Relaxed structures from a DFT study of interstitial H in amorphous InGaZnO4 (cooled at 270 K/ps)

They can include metastable forms and reference structures, such as a clean host or a free molecule. Learned potentials proposed many of the starting structures, and made any amorphous part.

A periodic cell (24 Ga, 1 H, 24 In, 96 O and 24 Zn atoms, charge +1), relaxed in r2SCAN:
169
Lattice="12.8965 0 0 0 12.8965 0 0 0 12.8965" pbc="T T T"
O 0.588 0.562 0.045
In 8.677 0.41 0.106
O 0.62 4.666 0.138
O 12.294 7.098 0.056
In 6.277 8.241 0.084
In 0.437 8.899 0.115
In 0.024 2.573 0.188
O 6.248 2.427 0.354
Zn 5.499 4.375 0.42
In 3.445 11.058 0.487
Ga 3.126 7.423 0.591
O 6.841 5.834 0.695
O 10.539 9.544 0.747
Zn 8.657 9.991 0.829
O 5.213 10.126 0.872
Ga 0.248 11.909 0.864
O 9.893 6.006 1.12
In 11.891 5.37 1.255
O 8.961 2.026 1.391
O 4.739 7.557 1.369
O 4.402 0.028 1.495
Zn 3.391 1.895 1.478
In 2.177 4.695 1.646
O 1.795 11.26 1.623
In 6.325 11.73 1.643
O 11.607 3.342 1.656
O 4.132 3.944 1.674
O 7.431 8.802 1.694
O 8.525 11.778 1.658
O 1.527 2.611 1.773
O 1.843 6.778 1.785
In 7.091 2.365 2.22
O 11.917 11.693 2.16
O 12.865 9.05 2.341
Ga 11.145 9.944 2.549
Ga 10.29 2.543 2.552
Zn 6.585 5.915 2.571
Zn 4.84 9.066 2.675
O 6.841 0.477 3.018
Zn 10.028 6.822 2.966
Zn 1.455 10.162 3.144
Zn 0.571 7.348 3.151
O 11.901 6.095 3.256
O 10.573 0.908 3.426
O 9.975 8.697 3.396
O 6.723 3.915 3.47
Zn 7.943 8.485 3.478
O 3.533 1.982 3.572
O 8.212 6.459 3.578
O 3.144 9.311 3.588
O 5.393 11.132 3.551
O 5.035 5.949 3.706
In 8.78 12.435 3.713
In 4.767 0.26 3.818
O 2.176 4.47 3.793
In 1.344 2.314 3.877
In 4.525 3.91 3.884
Ga 11.91 12.513 3.941
O 0.814 0.176 3.971
O 9.737 3.522 4.043
O 10.621 11.13 4.112
O 6.037 8.584 4.396
O 8.029 10.51 4.387
O 12.398 2.991 4.715
Zn 11.639 4.807 4.73
In 8.229 4.814 4.899
O 1.337 7.638 4.992
Ga 6.301 10.366 4.965
O 0.753 10.477 5.015
Ga 5.565 6.935 5.144
O 5.555 1.771 5.246
Ga 2.968 8.751 5.288
O 8.577 0.885 5.383
In 10.463 1.871 5.418
Ga 1.592 12.217 5.417
O 3.427 12.653 5.414
In 2.28 5.574 5.534
In 9.698 9.808 5.498
O 11.698 0.166 5.836
O 3.846 7.206 5.838
O 11.389 8.512 5.805
Ga 0.236 8.882 5.886
Zn 3.702 1.962 5.964
O 3.869 4.082 5.989
O 10.185 5.49 5.992
O 1.646 2.089 6.08
O 6.861 6.058 6.069
Ga 7.14 1.746 6.174
O 0.257 5.067 6.326
Ga 0.106 3.158 6.585
O 7.901 3.462 6.639
O 8.895 8.114 6.572
O 6.104 11.08 6.596
Ga 10.467 7.171 6.724
O 2.997 9.944 6.696
Zn 4.236 11.508 6.838
O 11.148 2.912 7.061
O 9.423 11.155 7.07
O 1.415 12.195 7.239
In 11.234 12.012 7.534
Zn 6.745 4.807 7.635
O 0.838 8.497 7.637
O 6.778 0.871 7.745
O 2.507 5.678 7.679
Ga 7.644 7.42 7.743
Zn 7.615 11.783 7.654
Zn 4.088 7.007 7.805
O 5.843 7.913 7.827
Zn 1.866 1.106 7.919
Ga 3.721 4.109 7.927
In 9.755 4.291 7.852
Ga 1.533 10.396 7.923
O 3.8 2.145 8.002
In 0.517 6.314 8.079
O 8.34 5.757 8.349
O 11.418 7.052 8.306
O 0.631 2.784 8.433
O 5.124 5.162 8.511
O 12.516 10.642 8.457
O 4.198 12.435 8.601
Ga 5.249 1.072 8.722
O 10.719 0.423 9.091
O 7.736 8.582 9.266
In 12.06 8.812 9.384
H 0.627 12.286 9.514
O 10.473 3.488 9.609
O 3.815 7.725 9.595
Ga 5.78 8.526 9.617
O 2.352 10.349 9.564
O 7.919 11.898 9.557
O 0.861 0.321 9.671
In 12.013 1.927 9.787
O 3.113 4.107 9.803
Ga 1.323 3.837 9.863
O 0.425 5.391 9.935
Ga 3.9 11.234 9.947
Ga 9.245 0.065 10.139
O 5.38 10.226 10.257
O 5.53 1.657 10.437
In 4.434 5.943 10.614
Zn 2.428 8.64 10.555
Ga 8.745 8.625 10.735
O 10.497 9.244 10.678
O 0.581 8.156 10.793
Zn 4.122 2.956 10.963
Zn 6.926 11.184 11.042
O 8.552 1.589 11.078
O 0.922 2.543 11.077
O 5.907 7.417 11.141
Ga 9.761 3.061 11.24
In 1.976 0.678 11.443
Zn 6.925 2.872 11.371
O 5.441 4.321 11.409
O 3.475 12.082 11.549
Zn 0.817 6.216 11.659
O 9.848 12.203 11.738
O 11.245 2.186 11.815
O 9.01 7.137 11.786
O 8.469 4.131 11.88
O 7.777 9.66 11.969
Zn 10.926 10.69 11.95
O 2.866 6.235 12.084
O 12.808 10.763 12.337
Zn 5.189 0.824 12.444
O 3.448 1.841 12.371
O 6.723 12.496 12.536
O 2.55 9.048 12.687
Ga 8.481 5.694 12.79
Zn 10.477 7.736 12.86

A periodic cell (24 Ga, 1 H, 24 In, 96 O and 24 Zn atoms, charge +1), relaxed in HSE06:
169
Lattice="12.8965 0 0 0 12.8965 0 0 0 12.8965" pbc="T T T"
O 0.572 0.567 0.047
In 8.659 0.402 0.115
O 12.306 7.096 0.054
In 6.261 8.265 0.081
In 0.432 8.898 0.094
In 0.019 2.573 0.188
O 0.617 4.656 0.16
O 6.246 2.444 0.362
Zn 5.487 4.38 0.425
In 3.445 11.058 0.485
Ga 3.11 7.415 0.577
O 6.851 5.806 0.7
O 10.522 9.544 0.756
Zn 8.637 9.983 0.859
O 5.21 10.145 0.892
Ga 0.257 11.912 0.878
O 9.9 6.011 1.103
In 11.88 5.36 1.243
O 4.727 7.57 1.333
O 8.949 2.002 1.404
O 4.4 0.043 1.502
Zn 3.38 1.897 1.484
O 11.58 3.336 1.628
O 1.813 11.283 1.625
O 4.105 3.947 1.671
In 2.154 4.677 1.675
O 7.425 8.759 1.691
In 6.3 11.76 1.655
O 8.492 11.778 1.67
O 1.512 2.602 1.8
O 1.855 6.75 1.78
In 7.089 2.368 2.221
O 11.94 11.682 2.182
O 12.873 9.044 2.323
Ga 10.287 2.531 2.55
Ga 11.155 9.938 2.547
Zn 6.617 5.912 2.573
Zn 4.843 9.048 2.673
O 6.839 0.493 3.018
Zn 10.038 6.819 2.961
Zn 0.575 7.337 3.131
Zn 1.466 10.152 3.125
O 11.906 6.076 3.236
O 10.573 0.901 3.427
O 9.983 8.695 3.392
O 6.708 3.902 3.468
Zn 7.953 8.479 3.479
O 3.545 1.999 3.598
O 8.233 6.443 3.584
O 3.153 9.306 3.588
O 5.408 11.162 3.567
O 5.044 5.961 3.68
In 8.774 12.43 3.715
In 4.777 0.276 3.843
O 2.181 4.473 3.81
In 1.35 2.301 3.899
In 4.508 3.941 3.866
O 0.805 0.177 4.007
O 9.729 3.507 4.039
Ga 11.905 12.507 3.956
O 10.614 11.126 4.107
O 6.043 8.588 4.393
O 8.041 10.508 4.398
O 12.407 2.992 4.712
Zn 11.639 4.804 4.731
In 8.223 4.798 4.891
O 1.341 7.63 4.979
Ga 6.31 10.368 4.963
O 0.766 10.459 5.007
Ga 5.565 6.933 5.125
O 5.569 1.736 5.272
Ga 2.965 8.745 5.283
O 8.583 0.881 5.376
In 10.463 1.862 5.409
Ga 1.607 12.185 5.417
O 3.427 12.645 5.412
In 2.28 5.572 5.544
In 9.709 9.812 5.502
O 11.668 0.154 5.846
O 3.854 7.208 5.833
O 11.389 8.509 5.797
Ga 0.237 8.868 5.876
Zn 3.716 1.987 5.959
O 3.88 4.095 5.984
O 10.188 5.494 5.992
O 6.849 6.032 6.029
O 1.646 2.118 6.095
Ga 7.153 1.734 6.186
O 0.263 5.071 6.335
Ga 0.095 3.168 6.584
O 7.906 3.46 6.635
O 8.907 8.123 6.586
O 6.111 11.062 6.599
Ga 10.472 7.17 6.722
O 2.993 9.948 6.679
Zn 4.245 11.509 6.841
O 11.134 2.925 7.029
O 9.436 11.144 7.075
O 1.415 12.183 7.235
In 11.228 12.009 7.547
Zn 6.74 4.843 7.616
O 0.852 8.489 7.616
O 2.505 5.678 7.67
Zn 7.62 11.766 7.67
O 6.79 0.872 7.76
In 9.732 4.276 7.827
Zn 4.109 6.996 7.8
Ga 7.675 7.449 7.78
O 5.872 7.896 7.846
Zn 1.855 1.106 7.901
Ga 3.721 4.109 7.925
Ga 1.535 10.384 7.912
O 3.815 2.149 7.995
In 0.521 6.319 8.079
O 8.348 5.767 8.328
O 11.438 7.077 8.296
O 0.598 2.783 8.437
O 12.507 10.621 8.43
O 5.118 5.159 8.515
O 4.218 12.433 8.611
Ga 5.255 1.077 8.723
O 10.738 0.409 9.113
O 7.74 8.598 9.293
In 12.051 8.82 9.384
O 2.361 10.339 9.547
H 0.668 12.301 9.504
O 10.44 3.464 9.571
O 3.828 7.722 9.588
Ga 5.776 8.529 9.626
O 7.94 11.898 9.573
O 0.896 0.331 9.669
In 12.005 1.935 9.785
O 3.1 4.093 9.786
Ga 1.315 3.828 9.856
O 0.431 5.389 9.922
Ga 3.891 11.238 9.95
Ga 9.257 0.069 10.16
O 5.372 10.229 10.261
O 5.531 1.674 10.434
Zn 2.424 8.631 10.543
In 4.435 5.953 10.611
O 10.498 9.257 10.678
O 0.57 8.169 10.779
Ga 8.75 8.639 10.757
Zn 4.115 2.961 10.96
Zn 6.925 11.186 11.045
O 8.557 1.587 11.092
O 0.919 2.543 11.078
Ga 9.752 3.063 11.216
O 5.897 7.43 11.153
Zn 6.921 2.888 11.377
O 5.414 4.335 11.414
In 1.965 0.68 11.458
O 3.436 12.066 11.553
Zn 0.81 6.209 11.653
O 11.256 2.23 11.787
O 9.018 7.141 11.783
O 9.853 12.221 11.764
O 8.475 4.143 11.859
O 2.852 6.27 12.041
O 7.772 9.665 11.984
Zn 10.917 10.692 11.967
O 3.44 1.833 12.364
O 12.798 10.763 12.365
Zn 5.192 0.847 12.454
O 6.715 12.503 12.546
O 2.532 9.05 12.7
Ga 8.479 5.699 12.78
Zn 10.485 7.733 12.865

A periodic cell (24 Ga, 24 In, 96 O and 24 Zn atoms), relaxed in r2SCAN:
168
Lattice="12.8965 0 0 0 12.8965 0 0 0 12.8965" pbc="T T T"
O 0.641 0.593 0.049
In 8.659 0.43 0.094
O 12.282 7.132 0.092
In 6.26 8.268 0.096
In 0.428 8.939 0.132
In 0.026 2.594 0.204
O 0.613 4.712 0.19
O 6.233 2.424 0.35
Zn 5.483 4.37 0.425
In 3.421 11.087 0.478
Ga 3.12 7.448 0.627
O 6.835 5.822 0.706
O 10.522 9.569 0.752
Zn 8.643 10.019 0.827
O 5.192 10.145 0.877
Ga 0.248 11.954 0.866
O 9.877 6.026 1.135
In 11.876 5.396 1.282
O 8.935 2.034 1.397
O 4.74 7.579 1.401
O 4.375 0.036 1.505
Zn 3.346 1.893 1.457
O 1.775 11.253 1.628
In 6.3 11.757 1.638
O 11.582 3.364 1.651
O 4.124 3.948 1.689
In 2.176 4.72 1.672
O 7.429 8.821 1.696
O 8.503 11.804 1.656
O 1.507 2.637 1.798
O 1.848 6.807 1.834
In 7.065 2.377 2.22
O 11.91 11.725 2.16
O 12.844 9.07 2.352
Ga 10.269 2.562 2.547
Zn 6.561 5.924 2.58
Ga 11.132 9.969 2.553
Zn 4.819 9.105 2.694
O 6.811 0.491 3.022
Zn 10.009 6.842 2.983
Zn 0.552 7.378 3.182
Zn 1.434 10.173 3.161
O 11.882 6.122 3.277
O 10.554 0.929 3.421
O 9.962 8.718 3.404
O 6.714 3.922 3.481
Zn 7.935 8.509 3.485
O 3.505 1.983 3.568
O 8.19 6.477 3.586
O 3.132 9.342 3.621
O 5.384 11.142 3.553
O 5.024 5.948 3.731
In 8.761 12.455 3.712
In 4.736 0.27 3.823
O 2.173 4.48 3.81
In 1.336 2.325 3.902
In 4.517 3.897 3.908
Ga 11.894 12.538 3.943
O 0.804 0.185 3.976
O 9.722 3.545 4.036
O 10.606 11.15 4.105
O 6.033 8.6 4.403
O 8.024 10.53 4.401
O 12.392 3.01 4.718
Zn 11.628 4.827 4.744
In 8.22 4.834 4.912
O 1.319 7.664 5.017
Ga 6.293 10.383 4.971
O 0.728 10.476 5.025
O 5.519 1.791 5.245
Ga 5.55 6.955 5.153
Ga 2.933 8.78 5.321
O 8.547 0.918 5.363
In 10.438 1.897 5.414
Ga 1.575 12.211 5.419
O 3.41 12.655 5.426
In 2.282 5.599 5.536
In 9.703 9.844 5.522
O 11.664 0.196 5.826
O 11.379 8.517 5.808
O 3.836 7.238 5.853
Zn 3.667 1.954 6.008
O 3.86 4.09 5.994
O 10.156 5.51 5.989
Ga 0.224 8.902 5.964
O 1.62 2.094 6.125
O 6.854 6.094 6.09
Ga 7.111 1.772 6.165
O 0.242 5.104 6.292
Ga 0.09 3.198 6.599
O 7.874 3.48 6.634
O 8.877 8.146 6.585
O 6.089 11.093 6.6
Ga 10.443 7.187 6.722
O 2.939 9.975 6.728
Zn 4.215 11.506 6.854
O 11.118 2.959 7.034
O 9.429 11.212 7.069
O 1.34 12.215 7.222
Zn 6.735 4.809 7.641
Zn 7.614 11.814 7.64
In 11.267 12.056 7.554
O 6.768 0.887 7.734
O 2.503 5.669 7.675
Ga 7.621 7.426 7.74
O 0.854 8.422 7.679
Zn 4.069 7.01 7.821
O 5.821 7.932 7.841
Ga 3.714 4.117 7.94
In 9.775 4.322 7.894
Zn 1.756 1.119 7.993
O 3.824 2.176 8.018
Ga 1.473 10.486 7.98
In 0.501 6.302 8.064
O 11.374 7.015 8.31
O 12.44 10.506 8.274
O 0.583 2.961 8.438
O 8.329 5.763 8.358
O 5.118 5.179 8.515
O 4.213 12.435 8.607
Ga 5.244 1.086 8.725
O 10.689 0.451 9.085
O 7.721 8.574 9.28
In 12.047 8.77 9.383
O 0.862 0.464 9.609
O 10.523 3.48 9.623
O 3.799 7.719 9.615
Ga 5.764 8.527 9.635
O 2.352 10.345 9.573
O 7.886 11.918 9.552
In 12.098 1.863 9.834
O 3.106 4.144 9.823
Ga 1.299 3.916 9.89
O 0.451 5.501 9.968
Ga 3.886 11.248 9.957
Ga 9.226 0.074 10.126
O 5.362 10.225 10.273
O 5.527 1.673 10.44
In 4.412 5.943 10.634
Zn 2.405 8.643 10.553
Ga 8.738 8.63 10.742
O 10.491 9.249 10.675
O 0.557 8.212 10.843
Zn 4.1 2.963 10.967
Zn 6.911 11.193 11.039
O 8.544 1.601 11.073
O 0.912 2.675 11.148
Ga 9.788 3.049 11.236
O 5.89 7.422 11.164
In 1.931 0.701 11.331
Zn 6.927 2.884 11.377
O 5.436 4.323 11.414
O 3.483 12.112 11.551
Zn 0.815 6.255 11.714
O 9.801 12.189 11.728
O 11.236 2.138 11.848
O 9.003 7.145 11.799
O 8.493 4.132 11.879
Zn 10.922 10.706 11.939
O 7.764 9.67 11.969
O 2.868 6.245 12.131
Zn 5.15 0.821 12.41
O 3.415 1.832 12.352
O 12.787 10.796 12.357
O 6.702 12.509 12.531
O 2.544 9.062 12.707
Ga 8.476 5.693 12.797
Zn 10.463 7.756 12.879

A periodic cell (24 Ga, 1 H, 24 In, 96 O and 24 Zn atoms, net moment 1 μB), relaxed in r2SCAN:
169
Lattice="12.8965 0 0 0 12.8965 0 0 0 12.8965" pbc="T T T"
In 6.261 8.176 0.041
In 8.677 0.387 0.088
O 0.673 0.573 0.102
O 0.591 4.65 0.121
O 12.263 7.098 0.059
In 0.41 8.898 0.138
In 12.888 2.545 0.199
O 6.191 2.417 0.331
Zn 5.451 4.388 0.395
Ga 3.085 7.418 0.53
In 3.411 11.027 0.506
O 6.838 5.821 0.663
O 10.507 9.547 0.74
Zn 8.614 9.973 0.796
O 5.212 10.108 0.84
Ga 0.222 11.919 0.857
O 9.873 6.004 1.13
In 11.881 5.376 1.25
O 4.704 7.525 1.3
Zn 3.345 1.869 1.449
O 8.915 2.003 1.381
O 4.349 0.016 1.522
O 11.568 3.347 1.642
O 4.083 3.941 1.641
In 2.134 4.703 1.634
O 7.441 8.721 1.647
O 1.755 11.259 1.634
In 6.287 11.73 1.627
O 8.506 11.754 1.633
O 1.497 2.621 1.788
O 1.798 6.787 1.752
In 7.027 2.316 2.196
O 11.899 11.718 2.171
O 12.832 9.075 2.365
Ga 10.248 2.538 2.533
Zn 6.647 5.868 2.548
Ga 11.119 9.96 2.545
Zn 4.84 9.022 2.618
O 6.806 0.431 3.005
Zn 10.033 6.8 3
O 11.913 6.098 3.244
Zn 0.569 7.386 3.187
Zn 1.381 10.231 3.195
O 10.527 0.923 3.426
O 6.697 3.884 3.43
O 9.981 8.688 3.426
O 3.061 9.245 3.391
Zn 7.919 8.463 3.454
O 5.341 11.077 3.518
O 3.505 1.972 3.585
O 8.217 6.439 3.59
O 5.092 5.961 3.658
In 8.744 12.427 3.698
In 4.674 0.18 3.827
In 4.5 3.952 3.805
O 2.179 4.486 3.779
In 1.331 2.308 3.88
O 9.718 3.526 4.016
Ga 11.856 12.565 3.959
O 0.766 0.174 4.066
O 10.602 11.144 4.119
O 7.99 10.482 4.33
O 6.008 8.551 4.367
O 12.376 2.957 4.713
Zn 11.643 4.791 4.704
In 8.231 4.805 4.934
Ga 6.263 10.332 4.939
O 1.288 7.685 5.04
Ga 2.974 8.7 5.089
O 5.528 1.615 5.211
Ga 5.561 6.894 5.153
O 0.851 10.483 5.152
O 8.561 0.86 5.365
In 10.378 1.953 5.449
O 3.359 12.522 5.445
In 2.298 5.568 5.536
In 9.667 9.793 5.464
Ga 1.53 12.226 5.547
O 3.815 7.139 5.724
O 11.598 0.224 5.863
Zn 3.761 2.064 5.886
O 3.958 4.123 5.937
O 10.189 5.539 5.876
O 11.439 8.644 5.959
Ga 7.103 1.708 6.13
O 1.699 2.2 6.067
O 6.876 6.093 6.121
Ga 0.339 8.955 6.135
O 0.266 5.032 6.278
O 7.774 3.418 6.497
O 8.876 8.106 6.522
Ga 0.075 3.146 6.577
Ga 10.474 7.203 6.62
O 6.044 11.067 6.55
O 3.263 9.588 6.653
Zn 4.137 11.335 6.859
O 9.253 11.126 7.016
O 11.113 3.064 7.051
O 1.346 12.502 7.368
In 10.982 12.055 7.496
Zn 3.796 7.864 7.621
Zn 7.488 11.766 7.643
O 6.8 0.864 7.736
Zn 6.829 4.681 7.66
O 2.535 5.684 7.651
Ga 7.588 7.358 7.651
O 5.795 7.94 7.793
O 0.678 8.27 7.829
Zn 2.028 1.365 7.891
O 3.917 2.209 7.908
Ga 3.794 4.242 7.884
In 10.118 4.644 8.072
In 0.519 6.193 8.05
O 8.373 5.731 8.321
O 11.26 6.717 8.252
O 0.594 2.723 8.433
O 12.252 10.633 8.412
O 5.268 4.994 8.627
O 4.261 12.381 8.576
Ga 5.268 1.057 8.697
Ga 0.923 11.496 8.871
O 10.54 0.485 9.03
O 7.73 8.504 9.219
In 12.037 8.676 9.315
H 2.651 1.051 9.482
O 3.741 7.789 9.542
O 7.807 11.869 9.547
Ga 5.795 8.501 9.584
O 2.269 10.48 9.587
O 10.628 3.494 9.72
O 3.065 4.083 9.75
In 12.013 1.752 9.87
Ga 1.276 3.8 9.861
O 0.385 5.363 9.936
O 0.501 0.029 9.969
Ga 3.901 11.244 9.97
Ga 9.118 0.058 10.113
O 5.348 10.183 10.25
O 5.506 1.648 10.418
In 4.396 5.935 10.467
Zn 2.328 8.686 10.461
O 10.491 9.193 10.598
Ga 8.739 8.566 10.687
O 0.524 8.171 10.823
Zn 4.09 2.955 10.924
O 8.503 1.585 11.072
O 0.833 2.531 11.082
O 5.862 7.38 11.087
Zn 6.881 11.139 11.065
Ga 9.775 3.003 11.263
In 1.947 0.659 11.376
Zn 6.886 2.897 11.363
O 5.383 4.33 11.402
Zn 0.805 6.219 11.643
O 3.532 12.093 11.588
O 9.759 12.132 11.675
O 9.028 7.096 11.757
O 11.172 2.018 11.904
O 8.482 4.104 11.866
O 7.763 9.598 11.927
Zn 10.905 10.657 11.875
O 2.837 6.247 12.007
O 3.405 1.843 12.348
Zn 5.142 0.801 12.377
O 12.759 10.757 12.351
O 6.698 12.487 12.527
O 2.509 9.063 12.676
Ga 8.487 5.665 12.777
Zn 10.441 7.731 12.89

A periodic cell (24 Ga, 1 H, 24 In, 96 O and 24 Zn atoms, net moment 1 μB), relaxed in HSE06:
169
Lattice="12.8965 0 0 0 12.8965 0 0 0 12.8965" pbc="T T T"
In 8.667 0.395 0.111
O 0.573 0.582 0.07
O 12.277 7.113 0.08
In 6.254 8.2 0.052
In 0.396 8.927 0.123
In 12.873 2.572 0.216
O 0.593 4.658 0.157
O 6.201 2.444 0.347
Zn 5.442 4.406 0.426
Ga 3.069 7.434 0.547
In 3.406 11.047 0.55
O 6.841 5.828 0.673
O 10.505 9.553 0.745
Zn 8.613 9.98 0.807
O 5.207 10.138 0.84
Ga 0.203 11.934 0.884
O 9.873 6.029 1.113
In 11.863 5.378 1.244
O 4.698 7.549 1.285
O 8.921 1.991 1.407
O 4.367 0.032 1.525
Zn 3.342 1.895 1.482
O 11.539 3.357 1.639
In 6.29 11.744 1.636
O 8.49 11.764 1.649
O 4.064 3.936 1.661
In 2.118 4.69 1.683
O 7.426 8.738 1.651
O 1.758 11.335 1.66
O 1.474 2.607 1.81
O 1.821 6.765 1.774
In 7.041 2.323 2.204
O 11.897 11.722 2.205
O 12.841 9.09 2.351
Ga 10.252 2.532 2.557
Zn 6.673 5.831 2.562
Zn 4.853 9.03 2.615
Ga 11.125 9.966 2.553
O 6.81 0.451 3.019
Zn 10.033 6.807 2.995
O 11.902 6.094 3.228
Zn 0.55 7.381 3.161
Zn 1.392 10.229 3.18
Zn 7.938 8.449 3.444
O 9.991 8.696 3.426
O 3.075 9.255 3.398
O 10.526 0.922 3.463
O 6.69 3.861 3.453
O 5.376 11.094 3.523
O 3.491 1.97 3.613
O 5.1 5.927 3.647
O 8.228 6.424 3.598
In 8.748 12.436 3.708
In 4.696 0.206 3.825
In 4.492 3.935 3.83
O 2.186 4.463 3.808
In 1.314 2.304 3.9
O 9.7 3.512 4.035
Ga 11.855 12.563 4.004
O 0.759 0.176 4.114
O 10.605 11.153 4.143
O 8.027 10.487 4.332
O 6.019 8.544 4.357
O 12.355 2.977 4.703
Zn 11.601 4.794 4.686
Ga 6.312 10.319 4.909
In 8.227 4.797 4.951
O 1.269 7.665 5.027
Ga 5.569 6.88 5.122
Ga 2.956 8.618 5.057
O 0.847 10.473 5.148
O 5.478 1.613 5.256
O 8.543 0.853 5.391
O 3.405 12.411 5.373
In 10.358 1.948 5.469
In 9.68 9.806 5.477
Ga 1.58 12.181 5.522
In 2.281 5.54 5.555
O 3.818 7.081 5.681
O 11.6 0.237 5.916
Zn 3.708 2.075 5.947
O 10.171 5.557 5.865
O 3.92 4.102 5.993
O 11.432 8.655 5.967
Ga 7.075 1.707 6.13
O 1.638 2.214 6.075
O 6.872 6.094 6.108
Ga 0.338 8.941 6.115
O 0.265 5.064 6.291
O 7.729 3.413 6.498
O 8.871 8.123 6.521
Ga 0.031 3.195 6.559
Ga 10.463 7.213 6.617
O 3.208 9.473 6.646
O 6.074 10.995 6.553
Zn 4.174 11.117 6.64
O 11.078 3.096 7.037
O 9.262 11.13 7.03
O 1.649 12.397 7.373
In 10.956 12.078 7.536
Ga 7.587 7.371 7.645
Zn 3.787 7.742 7.617
O 6.713 0.842 7.726
Zn 6.807 4.704 7.657
O 2.531 5.749 7.668
Zn 7.494 11.755 7.663
O 5.787 7.913 7.799
O 0.624 8.293 7.831
Zn 1.805 1.403 7.931
Ga 3.75 4.252 7.923
O 3.77 2.146 7.996
In 10.113 4.684 8.075
In 0.493 6.217 8.06
O 11.241 6.711 8.243
H 3.29 12.555 8.19
O 8.357 5.744 8.308
O 0.531 2.843 8.451
O 12.261 10.731 8.503
O 4.165 12.366 8.593
Ga 5.234 1.17 8.696
O 5.246 4.965 8.652
Ga 0.967 11.514 8.876
O 10.614 0.492 9.1
O 7.722 8.521 9.213
In 12.032 8.723 9.325
O 3.767 7.809 9.554
Ga 5.794 8.51 9.572
O 2.255 10.447 9.623
O 7.855 11.915 9.555
O 0.867 0.275 9.723
O 10.599 3.528 9.708
O 3.048 4.109 9.77
In 12.024 1.846 9.875
Ga 1.263 3.859 9.899
O 0.379 5.416 9.955
Ga 3.865 11.159 10.065
Ga 9.158 0.094 10.152
O 5.394 10.24 10.174
O 5.477 1.666 10.423
In 4.415 5.965 10.489
Zn 2.316 8.621 10.483
O 10.474 9.217 10.586
Ga 8.728 8.578 10.682
O 0.494 8.212 10.837
Zn 4.081 2.995 10.961
O 8.508 1.609 11.09
O 0.86 2.561 11.103
O 5.864 7.423 11.097
Zn 6.924 11.169 11.065
Ga 9.765 3.036 11.256
Zn 6.886 2.93 11.386
O 5.37 4.36 11.43
In 1.944 0.687 11.461
O 3.492 12.093 11.605
Zn 0.789 6.242 11.675
O 9.028 7.112 11.747
O 9.772 12.168 11.713
O 11.192 2.088 11.876
O 8.479 4.131 11.868
O 7.763 9.612 11.928
Zn 10.888 10.66 11.889
O 2.825 6.33 11.972
Zn 5.158 0.835 12.431
O 3.41 1.848 12.362
O 12.748 10.79 12.366
O 6.703 12.505 12.539
O 2.489 9.091 12.723
Ga 8.479 5.692 12.772
Zn 10.452 7.736 12.876
